Relaxed structures: amorphous SiO2/HfO2 with an oxide layer of 50% Al and 50% Pa

Each slab has the added oxide between SiO2 below and HfO2 above. Learned potentials melted, quenched and relaxed it. DFT then relaxed only its middle, for up to 12 steps.

A slab (Al4Hf24O112Pa4Si24), relaxed in r2SCAN:
168
Lattice="10.5 0 0 0 10.5 0 0 0 29" pbc="T T F"
O 3.506 0.895 5.109
O 6.03 0.002 5.236
O 8.492 1.073 5.337
O 0.724 1.404 5.259
O 3.828 8.836 5.548
Si 4.524 10.298 5.772
Si 2.151 1.126 5.992
Si 9.848 1.529 6.116
O 1.508 7.546 6.109
Si 7.138 0.727 6.182
O 4.62 3.964 6.221
O 7.426 4.479 6.165
O 1.972 4.996 6.318
O 9.909 5.659 6.399
O 9.697 3.078 6.523
Si 2.565 8.672 6.592
O 1.912 10.171 6.714
O 6.497 2.115 6.752
Si 6.124 3.7 6.824
Si 0.924 6.165 6.783
O 2.488 2.455 6.888
Si 3.104 3.962 6.888
Si 8.919 4.444 6.871
O 4.598 0.019 7.41
O 9.974 0.565 7.429
O 7.571 10.186 7.365
O 3.237 8.404 8.066
Si 8.942 10.105 8.248
O 6.092 4.233 8.367
O 3.309 4.565 8.353
O 0.801 6.593 8.352
O 8.658 4.427 8.489
O 9.435 8.549 8.482
Si 4.135 9.627 8.695
Si 4.728 4.634 9.213
Si 10.324 7.463 9.295
O 5.324 8.764 9.453
O 8.534 0.374 9.587
O 5.129 6.13 9.623
O 3.608 0.104 9.868
Si 8.811 4.934 10.046
O 9.275 6.498 10.013
Si 4.978 7.502 10.418
O 0.833 8.083 10.411
O 4.419 3.726 10.496
O 10.001 3.983 10.634
O 3.413 7.587 10.816
O 1.516 5.574 10.931
Si 8.809 0.528 11.141
O 7.622 5.047 11.148
Si 1.917 7.117 11.172
O 10.429 0.561 11.291
Si 3.787 0.184 11.499
O 1.909 3.16 11.528
Si 0.757 4.293 11.599
O 5.978 7.444 11.733
O 8.094 1.843 11.751
Si 3.526 3.23 11.761
O 8.14 9.794 11.926
O 3.955 1.693 11.988
O 5.023 9.869 12.135
O 2.381 10.06 12.055
Al 7.157 6.207 12.373
Si 0.91 0.069 12.46
O 1.815 7.217 12.751
O 3.859 4.167 13.018
Hf 6.643 9.193 13.025
O 0.13 4.455 13.117
O 8.083 7.535 13.101
O 0.225 9.305 13.236
Si 7.626 2.105 13.28
O 6.414 3.082 13.363
O 0.983 1.14 13.662
Al 9.5 8.177 13.849
Al 5.304 4.274 13.93
O 6.491 5.607 13.913
O 7.152 0.692 14.022
O 9.048 2.482 14.074
Si 9.986 3.822 14.478
Pa 2.306 8.127 14.521
O 0.025 7.123 14.762
O 3.968 7.03 14.944
O 3.373 9.945 14.883
O 6.322 9.046 15.12
O 8.948 9.369 15.072
Pa 10.277 0.451 15.299
O 8.943 4.738 15.325
O 0.637 3.267 15.462
O 5.201 4.359 15.695
O 1.063 9.256 15.885
Hf 7.123 5.285 15.97
Hf 6.784 0.65 16.082
O 8.124 7.199 16.194
O 6.965 2.63 16.268
O 4.864 1.244 16.399
Si 6.848 8.201 16.417
O 1.881 6.765 16.484
Hf 3.157 0.186 16.685
O 1.276 1.067 16.71
O 8.783 1.064 16.713
O 5.89 6.952 16.806
Hf 3.862 6.688 16.94
Pa 10.352 7.406 16.898
Al 1.292 2.811 17.025
Hf 5.118 3.179 17.408
O 3.471 8.753 17.375
O 6.95 9.434 17.515
O 2.95 2.534 17.682
O 3.801 4.846 17.706
O 6.838 4.407 17.843
O 10.189 9.172 17.961
O 0.038 3.417 18.09
Pa 8.313 2.715 18.295
O 9.623 6.004 18.265
O 6.495 1.504 18.557
O 3.721 0.298 18.778
O 4.138 6.963 19.11
O 1.61 6.089 19.342
Hf 3.535 8.87 19.421
O 8.809 0.978 19.47
O 1.21 1.172 19.593
Hf 0.077 4.857 19.575
Hf 3.352 5.205 19.648
Hf 7.089 10.181 19.58
Hf 2.995 1.913 19.702
O 4.574 3.385 19.724
Hf 10.445 10.164 19.659
O 1.846 3.686 20.145
O 8.804 3.757 20.067
O 1.654 8.969 20.122
O 8.622 9.051 20.147
O 5.395 9.164 20.134
O 6.934 5.02 21.749
O 3.43 5.021 21.753
O 10.445 5.02 21.753
O 3.439 10.27 21.761
O 6.942 10.271 21.763
O 10.443 10.272 21.757
O 6.939 7.744 21.946
O 10.438 7.746 21.949
O 3.442 2.494 21.954
O 6.946 2.495 21.951
O 10.444 2.494 21.956
O 3.437 7.745 21.954
Hf 1.692 3.611 22.242
Hf 5.192 3.61 22.235
Hf 8.695 3.609 22.238
Hf 1.688 8.862 22.242
Hf 5.189 8.862 22.245
Hf 8.69 8.862 22.241
Hf 3.443 1.025 23.345
Hf 6.944 1.027 23.345
Hf 10.444 1.023 23.345
Hf 3.435 6.272 23.339
Hf 6.937 6.275 23.334
Hf 10.438 6.276 23.338
O 1.688 4.982 23.715
O 5.185 4.981 23.704
O 8.688 4.984 23.705
O 1.69 10.231 23.717
O 5.192 10.232 23.718
O 8.697 10.232 23.715
O 1.694 2.174 23.772
O 5.196 2.174 23.764
O 8.693 2.175 23.771
O 1.684 7.425 23.768
O 5.19 7.422 23.767
O 8.685 7.424 23.765

A slab (Al4Hf24O112Pa4Si24), relaxed in r2SCAN:
168
Lattice="10.5 0 0 0 10.5 0 0 0 29" pbc="T T F"
O 4.682 3.587 5.338
O 3.889 1.062 5.422
O 7.399 4.626 5.45
O 5.248 6.187 5.415
O 4.439 8.883 5.512
O 2.062 2.992 5.775
Si 5.783 4.693 5.833
O 0.279 1.008 5.854
O 9.86 3.636 6.026
Si 3.622 2.554 6.061
O 8.658 9.953 6.111
O 9.553 6.292 6.184
Si 5.192 7.603 6.21
Si 4.602 10.347 6.219
Si 0.587 2.57 6.347
O 6.201 0.14 6.387
Si 8.778 4.847 6.35
O 6.732 8.081 6.487
O 0.325 8.695 6.622
Si 10.162 10.208 6.652
Si 7.301 9.563 6.889
Si 10.303 7.266 7.275
O 5.727 4.439 7.426
O 4.367 7.405 7.58
O 3.867 2.398 7.681
O 4.069 10.345 7.764
O 8.222 4.952 7.897
O 1.017 6.368 7.891
O 0.714 2.523 7.962
O 10.142 0.188 8.206
O 9.318 7.638 8.52
O 7.586 9.566 8.492
Si 6.739 4.906 8.583
Si 4.22 1.172 8.707
Si 10.347 1.604 8.973
O 3.341 5.628 9.128
O 6.043 6.235 9.112
Si 4.479 6.776 9.054
Si 1.811 6.223 9.297
O 8.972 2.36 9.364
O 5.583 1.435 9.482
Si 8.486 8.624 9.5
O 3.042 1.167 9.827
O 6.904 3.864 9.802
O 2.122 7.693 9.863
O 0.434 1.205 10.426
O 1.044 5.303 10.411
O 4.724 7.76 10.382
O 9.673 9.332 10.382
Si 8.025 2.949 10.553
O 7.477 7.948 10.583
Si 5.65 1.632 11.114
Si 0.261 10.257 11.096
O 1.921 9.864 11.23
Si 3.091 0.618 11.338
O 7.254 1.693 11.319
Si 6.097 7.46 11.319
Al 2.356 8.12 11.534
O 4.686 0.375 11.645
O 8.746 3.799 11.681
O 4.996 2.954 11.791
O 5.94 5.917 11.835
Si 1.377 5.586 11.999
O 2.949 5.214 12.254
O 1.145 7.143 12.312
O 2.52 1.568 12.486
O 10.333 10.26 12.614
O 6.001 8.317 12.738
O 3.437 8.486 12.797
O 0.463 4.73 13.037
Al 9.17 4.71 13.049
Pa 4.786 4.648 13.113
O 8.633 6.376 13.258
Si 4.678 8.099 13.702
Si 10.413 0.204 14.139
Si 2.592 1.657 14.117
O 4.687 6.563 14.264
O 9.238 1.293 14.388
O 6.281 3.938 14.352
O 2.466 3.238 14.477
O 1.356 0.724 14.602
O 9.148 4.128 14.746
O 3.921 1.12 14.788
Pa 8.598 7.545 14.928
O 4.488 8.924 15.117
O 9.918 9.456 15.059
O 7.36 9.137 15.227
Pa 0.839 4.374 15.437
Al 4.824 0.027 15.744
O 2.633 5.771 15.747
Hf 8.229 0.38 15.793
O 10.239 6.404 15.815
O 7.132 6.182 15.92
O 6.319 0.917 16.003
Hf 7.481 4.112 15.956
O 0.384 2.619 16.384
Pa 3.579 7.166 16.804
O 8.153 2.321 17.073
O 6.021 3.71 17.306
O 5.491 8.2 17.413
O 4.513 0.142 17.53
O 8.591 7.808 17.544
O 9.103 10.452 17.547
O 1.039 4.957 17.573
O 1.524 7.696 17.562
O 8.545 5.134 17.694
O 1.724 0.025 17.776
O 4.867 5.834 17.827
Hf 10.291 6.601 17.928
Hf 0.13 1.371 17.985
Hf 6.27 1.713 17.982
Hf 6.838 6.707 17.965
Al 3.188 1.098 18.393
O 1.946 2.334 18.563
O 4.446 2.358 18.713
O 3.461 8.09 19.029
Hf 5.078 4.228 19.159
Hf 1.635 9.088 19.191
Hf 5.136 9.246 19.172
Hf 8.662 9.261 19.177
O 10.114 2.82 19.283
Hf 8.468 3.927 19.302
Hf 1.418 4.067 19.308
O 6.764 0.169 19.36
O 10.316 8.076 19.405
O 6.901 8.126 19.488
O 6.848 2.848 19.587
O 10.347 0.1 19.721
O 3.22 4.957 19.683
O 6.801 5.426 19.652
O 10.258 5.392 19.723
O 3.34 0.021 19.79
O 1.55 4.178 21.36
O 5.048 4.178 21.36
O 8.544 4.18 21.363
O 1.559 9.429 21.357
O 5.06 9.428 21.361
O 8.555 9.43 21.357
O 1.552 1.458 21.55
O 5.053 1.456 21.557
O 8.552 1.46 21.554
O 1.553 6.707 21.554
O 5.055 6.708 21.556
O 8.554 6.708 21.555
Hf 3.302 0.344 21.84
Hf 6.803 0.344 21.843
Hf 10.302 0.345 21.836
Hf 3.303 5.594 21.841
Hf 6.802 5.593 21.844
Hf 10.302 5.594 21.843
Hf 1.55 2.929 22.943
Hf 5.049 2.932 22.946
Hf 8.549 2.93 22.947
Hf 1.556 8.182 22.942
Hf 5.057 8.181 22.947
Hf 8.556 8.181 22.944
O 3.298 4.229 23.318
O 6.793 4.226 23.321
O 10.295 4.226 23.317
O 3.307 9.48 23.318
O 6.808 9.477 23.319
O 10.305 9.477 23.309
O 3.297 1.786 23.366
O 6.801 1.783 23.371
O 10.302 1.783 23.367
O 3.305 7.037 23.366
O 6.807 7.034 23.372
O 10.306 7.035 23.37

A slab (Al4Hf24O112Pa4Si24), relaxed in r2SCAN:
168
Lattice="10.5 0 0 0 10.5 0 0 0 29" pbc="T T F"
O 6.951 3.549 5.181
O 6.337 0.711 5.251
O 8.089 6.135 5.507
O 4.456 2.57 5.552
O 9.718 8.455 5.564
Si 6.037 2.273 5.693
O 7.079 8.586 5.733
O 1.895 8.942 5.715
O 0.237 0.528 5.858
Si 8.378 7.651 6.099
O 2.039 2.406 6.189
Si 7.242 4.876 6.154
O 3.613 6.975 6.243
Si 0.393 9.435 6.157
O 4.548 9.423 6.223
Si 6.135 9.835 6.173
O 5.799 5.492 6.547
Si 3.227 8.515 6.571
O 9.952 2.892 6.679
Si 0.662 1.818 6.764
Si 3.451 2.865 6.808
O 3.433 4.455 7.09
Si 4.321 5.8 7.113
O 6.229 2.314 7.291
O 8.01 4.345 7.498
O 8.595 7.397 7.687
O 6.647 10.227 7.67
O 0.296 9.447 7.77
Si 8.977 3.139 7.962
O 2.76 8.645 8.145
O 3.767 2.085 8.225
Si 6.831 1.205 8.291
O 0.946 1.65 8.375
O 8.358 1.677 8.393
O 4.397 6.359 8.61
Si 1.286 8.733 8.832
O 0.512 7.299 9.009
Si 9.361 7.326 9.113
O 9.84 3.553 9.243
O 6.048 1.578 9.635
Si 0.606 2.617 9.631
Si 4.424 1.663 9.694
O 1.78 3.679 9.9
O 8.841 6.035 9.915
O 8.93 8.598 10.01
O 4.084 0.132 10.189
Si 3.99 6.447 10.159
O 1.392 9.502 10.233
O 2.419 6.149 10.35
O 6.432 9.414 10.277
O 4.257 7.973 10.581
O 8.508 0.485 10.84
O 4.202 2.743 10.878
Si 4.933 9.401 10.851
Si 7.929 9.45 10.921
O 0.306 1.807 10.986
Si 1.681 4.876 11.007
O 4.771 5.324 11.072
Si 9.127 5.447 11.394
O 0.199 5.078 11.523
O 8.204 4.105 11.575
Si 9.743 0.911 11.793
Si 4.126 4.029 11.863
Si 1.43 9.535 11.866
O 2.604 4.376 12.251
O 10.46 10.071 12.341
O 1.969 8.146 12.52
O 7.74 9.08 12.461
O 2.528 0.007 12.579
O 8.82 6.492 12.561
O 4.984 9.334 12.553
O 6.324 1.103 12.716
Pa 7.117 2.922 12.926
O 9.111 1.7 13.081
O 4.94 3.722 13.243
Al 3.323 9.066 13.242
Al 6.543 9.951 13.352
O 7.409 4.795 14.223
Al 8.254 6.398 14.16
O 4.306 6.159 14.675
O 3.374 8.819 14.939
O 7.275 10.238 14.91
O 7.351 2.415 15.002
O 7.251 7.444 15.114
O 2.519 3.506 15.213
Pa 8.986 0.8 15.27
Hf 4.273 4.32 15.283
O 10.018 9.456 15.391
O 0.634 1.191 15.517
O 9.297 5.909 15.581
O 9.651 3.235 15.871
Hf 7.899 4.113 16.051
Pa 1.499 9.69 16.092
Hf 3.779 7.198 16.227
O 1.69 7.328 16.312
O 3.11 0.758 16.358
Hf 1.054 3.017 16.373
Al 0.182 6.43 16.629
O 5.788 4.014 16.662
O 3.525 5.284 17.016
Hf 7.675 7.265 16.985
O 5.741 0.744 17.234
Si 4.219 0.276 17.39
O 5.568 6.878 17.392
O 4.037 9.08 17.437
O 8.794 1.245 17.472
O 0.829 4.986 17.492
O 9.65 7.572 17.504
O 7.738 5.325 17.776
O 7.05 8.882 17.968
O 0.88 9.457 17.966
O 1.258 2.069 18.104
Hf 7.279 0.232 18.437
Hf 5.232 4.988 18.463
O 3.788 0.605 18.92
O 3.656 3.783 19.108
Hf 2.079 5.298 19.107
O 3.733 6.607 19.188
Hf 10.082 1.558 19.326
Pa 5.043 8.347 19.303
O 9.168 3.325 19.435
Hf 10.105 8.402 19.387
O 9.046 10.284 19.526
Hf 2.667 2.005 19.685
O 6.462 4.048 19.801
Hf 8.289 5.041 19.801
O 8.821 6.969 19.787
O 6.232 6.872 19.948
O 1.075 6.966 19.86
O 6.128 10.285 19.971
O 1.183 0.498 20.062
O 1.314 3.614 20.051
O 4.885 1.789 21.604
O 10.137 1.788 21.597
O 4.886 5.288 21.605
O 10.137 5.289 21.599
O 4.887 8.788 21.604
O 10.137 8.788 21.599
O 2.164 1.784 21.799
O 7.412 1.784 21.8
O 2.164 5.284 21.798
O 7.413 5.285 21.799
O 2.165 8.784 21.796
O 7.415 8.783 21.8
Hf 1.052 0.034 22.083
Hf 6.301 0.033 22.089
Hf 1.052 3.534 22.082
Hf 6.3 3.534 22.088
Hf 1.051 7.034 22.082
Hf 6.301 7.034 22.088
Hf 3.637 1.782 23.189
Hf 8.889 1.783 23.183
Hf 3.636 5.283 23.188
Hf 8.888 5.284 23.184
Hf 3.636 8.782 23.187
Hf 8.889 8.782 23.186
O 2.492 0.033 23.611
O 4.932 0.035 23.561
O 7.744 0.033 23.611
O 10.184 0.037 23.556
O 2.491 3.534 23.61
O 4.933 3.535 23.562
O 7.744 3.534 23.61
O 10.184 3.535 23.555
O 2.491 7.033 23.609
O 4.932 7.037 23.562
O 7.743 7.033 23.613
O 10.184 7.036 23.556

A slab (Al4Hf24O112Pa4Si24), relaxed in r2SCAN:
168
Lattice="10.5 0 0 0 10.5 0 0 0 29" pbc="T T F"
O 7.549 8.555 5.079
O 10.416 8.448 5.216
O 9.002 6.321 5.261
O 5.518 10.246 5.423
O 6.22 2.295 5.611
Si 8.935 7.883 5.62
O 3.552 1.296 5.721
O 8.865 1.651 5.804
O 2.268 9.375 5.832
O 0.997 1.225 5.949
O 2.024 6.709 5.873
O 0.493 4.634 6.019
Si 5.123 1.172 6.101
O 8.237 4.099 6.07
Si 1.264 8.144 6.12
Si 6.49 9.203 6.158
Si 7.66 2.62 6.323
Si 9.44 5.14 6.289
Si 2.34 0.419 6.355
Si 1.809 5.321 6.739
Si 10.136 1.412 6.774
O 3.163 4.462 7.042
O 5.609 8.139 7.014
O 8.773 8.165 7.229
O 7.305 10.165 7.206
O 9.89 0.076 7.652
O 5.156 1.197 7.739
O 0.75 8.021 7.669
O 10.246 2.674 7.803
O 9.471 5.821 7.766
O 7.465 2.416 7.927
Si 8.641 9.618 7.931
O 2.434 0.303 7.965
O 1.423 5.681 8.292
O 5.323 3.706 8.439
Si 4.047 4.688 8.434
O 4.529 6.225 8.445
Si 0.167 6.698 8.465
Si 5.025 7.752 8.49
Si 6.013 2.256 8.636
O 3.753 8.69 8.906
Si 2.916 10.023 9.311
Si 10.207 2.936 9.425
O 6.272 7.76 9.475
O 8.357 9.443 9.498
O 3.319 4.343 9.823
O 1.24 2.696 9.916
O 9.804 4.404 9.992
O 3.731 0.688 10.14
O 6.279 1.787 10.125
O 10.493 6.87 10.056
O 9.187 1.993 10.254
Si 7.226 8.673 10.393
O 1.823 9.54 10.441
Si 2.209 3.677 10.757
Si 10.408 5.527 11.02
O 6.153 9.763 10.979
Si 6.392 0.78 11.382
O 1.383 4.882 11.483
O 7.913 7.832 11.493
Si 3.675 1.219 11.656
Si 8.673 2.237 11.787
O 2.998 2.682 11.8
O 7.799 0.9 12.141
O 7.613 3.428 12.083
Si 1.759 9.512 12.079
O 5.163 1.326 12.324
O 9.625 5.848 12.347
O 3.017 0.035 12.586
O 0.473 10.337 12.612
O 9.983 2.292 12.738
O 1.976 8.104 12.81
Al 8.348 6.946 12.865
O 6.908 5.914 13.279
Si 0.207 1.117 13.589
Pa 6.28 4.111 13.649
O 1.611 1.673 14.206
O 3.827 5.303 14.233
O 8.714 7.948 14.188
Pa 2.145 6.574 14.474
O 4.713 2.699 14.69
O 9.782 0.67 14.821
O 7.953 3.658 14.856
Pa 3.386 0.917 15.088
O 0.27 6.371 15.1
Al 9.483 7.433 15.58
O 5.951 4.788 15.846
O 4.731 10.036 15.767
O 2.394 8.119 15.87
Hf 3.989 4.223 16.064
O 2.373 5.405 16.396
O 7.471 9.644 16.496
O 2.143 0.153 16.589
Hf 9.185 0.209 16.575
O 3.115 2.466 16.683
O 8.369 6.529 16.69
Pa 7.817 4.291 16.834
O 9.924 8.732 16.813
Al 5.815 9.547 17.033
O 8.202 1.952 17.076
Hf 1.9 8.754 17.669
O 0.172 0.716 18.021
O 4.158 4.687 18.017
O 6.029 8 18.004
Hf 8.068 8.087 17.968
Hf 2.057 1.668 18.235
O 5.645 0.333 18.267
O 6.419 3.411 18.354
O 9.115 4.353 18.41
O 0.854 7.139 18.43
O 1.323 3.656 18.499
Hf 2.218 5.579 18.546
O 3.34 7.541 18.466
Hf 7.247 1.584 18.825
O 8.373 10.169 18.851
O 2.774 10.254 18.995
O 3.578 2.194 19.501
O 8.729 7.324 19.561
Hf 4.858 3.883 19.749
Hf 4.871 7.158 19.749
Hf 10.266 3.624 19.828
Hf 4.472 0.324 19.916
Hf 10 0.255 19.894
O 8.825 2.039 19.979
Al 10.387 7.23 20.029
O 3.444 5.507 20.159
O 0.855 1.848 20.284
O 0.582 5.515 20.307
O 6.026 5.55 20.26
O 0.473 8.969 20.287
O 5.92 1.915 20.384
O 5.427 9.011 20.371
O 4.763 0.24 21.979
O 10.014 0.238 21.97
O 4.758 3.743 21.981
O 10.01 3.746 21.971
O 4.759 7.24 21.98
O 10.011 7.239 21.97
O 2.04 0.235 22.169
O 7.288 0.237 22.171
O 2.038 3.734 22.172
O 7.285 3.739 22.175
O 2.038 7.234 22.174
O 7.287 7.237 22.176
Hf 0.928 1.984 22.454
Hf 6.175 1.987 22.464
Hf 0.924 5.485 22.457
Hf 6.173 5.489 22.466
Hf 0.928 8.984 22.455
Hf 6.176 8.988 22.464
Hf 3.51 0.234 23.562
Hf 8.764 0.236 23.556
Hf 3.509 3.733 23.565
Hf 8.763 3.738 23.558
Hf 3.51 7.234 23.565
Hf 8.764 7.236 23.559
O 4.806 1.987 23.936
O 10.058 1.99 23.924
O 4.803 5.489 23.939
O 10.056 5.49 23.931
O 4.806 8.986 23.935
O 10.058 8.986 23.927
O 2.364 1.982 23.986
O 7.618 1.987 23.985
O 2.363 5.482 23.987
O 7.616 5.487 23.989
O 2.364 8.986 23.986
O 7.617 8.989 23.987

A slab (Al4Hf24O112Pa4Si24), relaxed in r2SCAN:
168
Lattice="10.5 0 0 0 10.5 0 0 0 29" pbc="T T F"
O 5.884 4.93 5.245
O 6.747 2.186 5.331
O 7.482 9.965 5.397
O 4.007 6.961 5.53
O 6.456 7.503 5.543
O 4.28 2.982 5.694
O 2.08 8.963 5.738
O 2.395 1.121 5.813
Si 5.82 3.424 5.901
O 1.711 3.65 5.897
O 1.597 6.34 5.867
Si 5.43 6.338 5.973
Si 7.099 0.85 6.198
Si 2.645 7.499 6.219
Si 7.484 8.54 6.209
Si 2.865 2.581 6.334
O 9.919 5.189 6.317
O 8.898 7.745 6.256
Si 1.023 4.974 6.508
Si 1.762 10.338 6.568
O 0.201 0.15 6.897
O 5.765 0.5 7.097
Si 9.241 6.435 7.146
O 8.332 1.097 7.218
O 6.34 3.605 7.442
O 5.428 6.012 7.588
O 7.943 5.783 7.837
O 2.886 7.628 7.824
O 7.07 8.876 7.757
O 3.097 2.569 7.934
Si 9.657 0.679 8.028
O 2.472 10.2 8.012
O 1.308 4.886 8.11
Si 6.574 5.019 8.225
O 10.321 6.966 8.267
Si 6.027 9.979 8.348
Si 3.154 8.936 8.746
O 10.076 2.051 8.822
O 4.735 9.194 8.876
O 9.563 9.931 9.076
Si 0.396 5.714 9.204
Si 3.097 2.975 9.491
O 6.7 0.275 9.634
O 3.766 4.438 9.554
O 6.293 5.041 9.778
O 9.766 4.903 9.98
O 1.608 3.071 10.086
Si 0.304 2.182 10.28
O 1.409 6.378 10.277
O 2.626 8.708 10.255
Si 4.87 5.052 10.534
O 3.864 1.976 10.551
Si 10.044 9.953 10.617
O 0.64 0.647 10.776
Si 1.589 7.762 11.022
Si 7.143 0.385 11.187
O 4.33 6.45 11.159
O 0.229 8.616 11.231
O 8.077 7.864 11.317
O 8.736 10.477 11.449
O 9.901 2.778 11.475
Al 9.227 4.468 11.638
O 5.088 4.122 11.799
O 7.172 1.814 11.967
O 7.539 5.197 11.968
O 6.289 9.855 12.085
Si 3.676 1.694 12.169
O 3.718 0.065 12.322
O 2.179 7.202 12.539
O 9.998 5.792 12.57
O 2.3 2.327 12.724
Si 3.872 6.814 12.676
Pa 8.032 7.02 12.934
O 4.625 8.182 12.989
Si 4.954 9.767 12.991
O 4.806 2.193 13.242
O 8.629 3.61 13.314
Pa 6.302 3.701 13.41
Pa 9.003 1.616 13.53
Al 0.757 6.371 13.608
O 4.181 5.693 13.782
O 10.383 7.782 14.145
O 9.195 10.128 14.234
Hf 1.761 3.12 14.438
O 1.541 5.064 14.413
O 7.131 5.775 14.538
O 5.269 10.207 14.496
O 0.107 2.168 14.705
O 7.34 2.221 14.886
Si 9.587 8.82 15.126
O 8.155 8.034 15.365
O 5.463 3.886 15.619
O 4.345 7.636 15.629
O 2.802 2.719 16.019
Pa 4.184 5.624 16.123
Hf 4.584 9.45 16.181
O 9.704 5.847 16.317
Al 6.669 2.805 16.436
Hf 7.798 6.313 16.427
O 10.389 9.179 16.438
O 2.774 9.808 16.665
O 2.366 6.278 16.822
O 5.885 6.356 17.251
O 6.327 1.416 17.399
O 7.558 4.099 17.355
Hf 0.628 5.786 17.612
O 0.89 0.963 17.849
Hf 1.275 9.447 17.828
O 0.936 3.857 17.935
O 5.405 9.275 17.944
Hf 2.475 2.366 17.951
O 3.792 4.056 18.224
O 7.975 7.455 18.257
O 0.483 7.618 18.531
O 3.891 1.239 18.807
Hf 5.739 0.714 19.127
Hf 5.992 7.645 19.073
Hf 7.868 4.101 19.307
O 9.626 5.382 19.286
O 4.208 6.737 19.28
O 9.331 9.755 19.304
Hf 10.36 0.926 19.57
O 9.436 2.768 19.575
Hf 9.383 7.829 19.613
Al 0.357 4.001 19.702
O 6.708 2.498 19.902
Hf 3.735 5.009 19.865
O 1.745 5.434 19.878
O 6.825 5.801 19.949
O 1.398 9.811 19.852
O 1.489 2.529 19.972
O 6.639 9.42 19.993
O 0.156 0.727 21.549
O 0.155 7.713 21.548
O 5.406 7.715 21.546
O 5.408 0.725 21.551
O 0.152 4.215 21.559
O 5.403 4.214 21.553
O 2.681 0.717 21.74
O 7.931 0.721 21.747
O 2.677 7.711 21.737
O 7.928 7.719 21.744
O 2.677 4.213 21.753
O 7.928 4.218 21.756
Hf 1.561 2.465 22.039
Hf 6.813 2.468 22.041
Hf 1.56 5.962 22.038
Hf 6.813 5.967 22.035
Hf 1.565 9.465 22.026
Hf 6.815 9.469 22.034
Hf 4.147 0.714 23.13
Hf 9.4 0.718 23.134
Hf 4.148 4.212 23.136
Hf 9.397 4.217 23.142
Hf 4.146 7.712 23.125
Hf 9.397 7.718 23.131
O 0.189 2.464 23.513
O 5.437 2.466 23.51
O 0.187 5.969 23.51
O 5.436 5.966 23.502
O 0.189 9.469 23.493
O 5.436 9.465 23.498
O 2.997 2.46 23.565
O 8.249 2.467 23.569
O 2.998 5.967 23.562
O 8.247 5.972 23.564
O 2.998 9.462 23.551
O 8.25 9.468 23.562
